Relaxed crystal structures

Zr2CN (R-3m), relaxed in r2SCAN:
{"group": "R-3m", "cell": {"a": 3.292, "c": 32.208}, "sites": [["Zr", "3a", 0, 0, 0], ["Zr", "3b", 0, 0, 0.5], ["Zr", "6c", 0, 0, 0.2504], ["C", "6c", 0, 0, 0.3765], ["N", "6c", 0, 0, 0.1268]]}

Zr10N8H (P-1), relaxed in r2SCAN:
{"group": "P-1", "cell": {"a": 5.603, "b": 5.606, "c": 8.582, "alpha": 71.48, "beta": 71.51, "gamma": 80.12}, "sites": [["Zr", "2i", 0.0483, 0.2564, 0.1534], ["Zr", "2i", 0.1388, 0.7549, 0.4479], ["Zr", "2i", 0.2503, 0.2509, 0.7508], ["Zr", "2i", 0.3573, 0.7457, 0.0523], ["Zr", "2i", 0.4505, 0.2398, 0.3462], ["N", "2i", 0.1015, 0.4971, 0.3009], ["N", "2i", 0.2006, 0.9989, 0.5983], ["N", "2i", 0.3022, 0.5012, 0.9003], ["N", "2i", 0.3976, 0.0005, 0.2006], ["H", "1a", 0, 0, 0]]}

Zr2N (I41/amd), relaxed in r2SCAN:
{"group": "I4_1/amd", "origin": 1, "cell": {"a": 4.522, "c": 9.634}, "sites": [["Zr", "8e", 0, 0, 0.2325], ["N", "4a", 0, 0, 0]]}
